Relaxed structures: Ir(001) on TiO2-ended SrTiO3(001) (cubic perovskite structure)

The metal film is strained to fit the substrate, and the learned potential PET-MAD placed it. DFT then relaxed the substrate's upper half and the film's two nearest planes, with the rest of the film rigid.

The substrate's slab alone (45 O, 15 Sr and 15 Ti atoms), relaxed in r2SCAN+rVV10:
75
Lattice="3.8971 7.7941 0 -7.7941 3.8971 0 0 0 28.7481" pbc="T T F"
O -1.949 1.949 5.5
O -5.846 5.846 5.5
O -1.949 5.846 5.5
O 1.948 5.846 5.5
O -1.949 9.743 5.5
Sr -7.793 3.898 5.688
Sr -3.896 3.898 5.688
Sr 0.001 3.898 5.688
Sr -3.896 7.795 5.688
Sr 0.001 7.795 5.688
O -3.897 1.949 7.447
Ti -1.947 1.949 7.401
O 0 1.949 7.447
O -5.844 3.897 7.447
O -1.947 3.897 7.447
Ti -5.844 5.846 7.401
O -3.897 5.846 7.447
Ti -1.947 5.846 7.401
O 0 5.846 7.447
Ti 1.95 5.846 7.401
O -5.844 7.794 7.447
O -1.947 7.794 7.447
O 1.95 7.794 7.447
O -3.897 9.743 7.447
Ti -1.947 9.743 7.401
Sr 0 0 9.417
O -1.949 1.948 9.417
Sr -3.897 3.897 9.417
Sr 0 3.897 9.417
O -5.846 5.846 9.417
O -1.949 5.846 9.417
O 1.949 5.846 9.417
Sr -3.897 7.794 9.417
Sr 0 7.794 9.417
O -1.949 9.743 9.417
Ti -1.942 1.957 11.33
O -3.9 5.839 11.35
Ti -5.839 5.855 11.33
Ti -1.943 5.855 11.33
Ti 1.955 5.855 11.33
O 1.946 7.79 11.35
O -0.003 9.737 11.349
Ti -1.942 9.752 11.328
O -0.003 1.943 11.353
O -5.85 3.893 11.35
O -1.952 3.892 11.351
O 1.945 3.892 11.353
O -0.003 5.84 11.35
O -1.952 7.79 11.351
O -3.899 9.736 11.352
O -1.957 1.941 13.315
O -5.844 5.835 13.316
O -1.953 5.841 13.313
O 1.946 5.844 13.314
O -1.948 9.74 13.318
Sr -7.788 3.904 13.425
Sr -3.889 3.904 13.423
Sr 0.005 3.905 13.428
Sr -3.893 7.803 13.428
Sr 0.004 7.797 13.425
Ti -1.934 1.973 15.147
Ti -5.83 5.867 15.146
Ti -1.933 5.868 15.15
Ti 1.963 5.87 15.15
Ti -1.93 9.766 15.149
O -0.011 1.934 15.228
O -5.859 3.879 15.243
O -1.956 3.879 15.235
O 1.941 3.88 15.232
O -3.906 5.831 15.24
O -0.012 5.831 15.235
O -1.951 7.774 15.239
O 1.938 7.774 15.241
O -3.908 9.725 15.238
O -0.012 9.736 15.243

The substrate's slab alone (45 O, 15 Sr and 15 Ti atoms), relaxed in r2SCAN+rVV10:
75
Lattice="3.8971 7.7941 0 -7.7941 3.8971 0 0 0 28.7481" pbc="T T F"
O -1.949 1.949 5.5
O -5.846 5.846 5.5
O -1.949 5.846 5.5
O 1.948 5.846 5.5
O -1.949 9.743 5.5
Sr -7.793 3.898 5.688
Sr -3.896 3.898 5.688
Sr 0.001 3.898 5.688
Sr -3.896 7.795 5.688
Sr 0.001 7.795 5.688
O -3.897 1.949 7.447
Ti -1.947 1.949 7.401
O 0 1.949 7.447
O -5.844 3.897 7.447
O -1.947 3.897 7.447
Ti -5.844 5.846 7.401
O -3.897 5.846 7.447
Ti -1.947 5.846 7.401
O 0 5.846 7.447
Ti 1.95 5.846 7.401
O -5.844 7.794 7.447
O -1.947 7.794 7.447
O 1.95 7.794 7.447
O -3.897 9.743 7.447
Ti -1.947 9.743 7.401
Sr 0 0 9.417
O -1.949 1.948 9.417
Sr -3.897 3.897 9.417
Sr 0 3.897 9.417
O -5.846 5.846 9.417
O -1.949 5.846 9.417
O 1.949 5.846 9.417
Sr -3.897 7.794 9.417
Sr 0 7.794 9.417
O -1.949 9.743 9.417
Ti -1.934 1.936 11.333
Ti -5.831 5.833 11.333
Ti -1.934 5.833 11.333
Ti 1.963 5.833 11.333
Ti -1.934 9.73 11.333
O -3.904 1.956 11.353
O -0.007 1.956 11.353
O -5.854 3.903 11.353
O -1.958 3.903 11.353
O 1.94 3.903 11.353
O -3.904 5.854 11.353
O -0.007 5.853 11.353
O -1.958 7.8 11.353
O 1.94 7.8 11.353
O -3.904 9.751 11.353
O -1.961 1.96 13.315
O -5.858 5.858 13.315
O -1.961 5.858 13.315
O 1.936 5.858 13.315
O -1.961 9.755 13.315
Sr -3.88 3.88 13.422
Sr 0.018 3.88 13.422
Sr -3.88 7.777 13.422
Sr 0.018 7.777 13.422
Sr -3.88 11.674 13.422
Ti -1.9 1.9 15.153
O -3.938 1.986 15.244
O -0.041 1.986 15.244
O -5.883 3.938 15.244
O -1.986 3.938 15.244
O 1.911 3.938 15.244
Ti -5.797 5.797 15.153
Ti -1.9 5.797 15.153
Ti 1.997 5.797 15.153
O -3.938 5.883 15.244
O -0.041 5.883 15.244
O -1.986 7.835 15.244
O 1.911 7.835 15.244
Ti -1.9 9.694 15.153
O -3.938 9.78 15.244

The strained film alone (40 Ir atoms), relaxed in r2SCAN+rVV10:
40
Lattice="3.8971 7.7941 0 -7.7941 3.8971 0 0 0 28.7481" pbc="T T F"
Ir 1.209 2.472 17.702
Ir -1.519 2.862 17.702
Ir -4.247 3.251 17.702
Ir -6.975 3.641 17.702
Ir 1.598 5.2 17.702
Ir -1.13 5.59 17.702
Ir -3.858 5.979 17.702
Ir 1.988 7.928 17.702
Ir -0.74 8.318 17.702
Ir -3.468 8.707 17.702
Ir -0.35 1.302 19.49
Ir -3.078 1.692 19.49
Ir 0.04 4.03 19.49
Ir -2.688 4.42 19.49
Ir -5.416 4.81 19.49
Ir 3.158 6.368 19.49
Ir 0.43 6.758 19.49
Ir -2.298 7.148 19.49
Ir -5.026 7.538 19.49
Ir -1.908 9.876 19.49
Ir 1.21 2.472 21.402
Ir -1.518 2.862 21.402
Ir -4.246 3.252 21.402
Ir -6.974 3.642 21.402
Ir 1.599 5.2 21.402
Ir -1.129 5.59 21.402
Ir -3.857 5.98 21.402
Ir 1.989 7.928 21.402
Ir -0.739 8.318 21.402
Ir -3.467 8.708 21.402
Ir -0.349 1.303 23.319
Ir -3.077 1.693 23.319
Ir 0.04 4.031 23.319
Ir -2.687 4.421 23.319
Ir -5.415 4.811 23.319
Ir 3.158 6.369 23.319
Ir 0.43 6.759 23.319
Ir -2.298 7.149 23.319
Ir -5.026 7.539 23.319
Ir -1.908 9.877 23.319
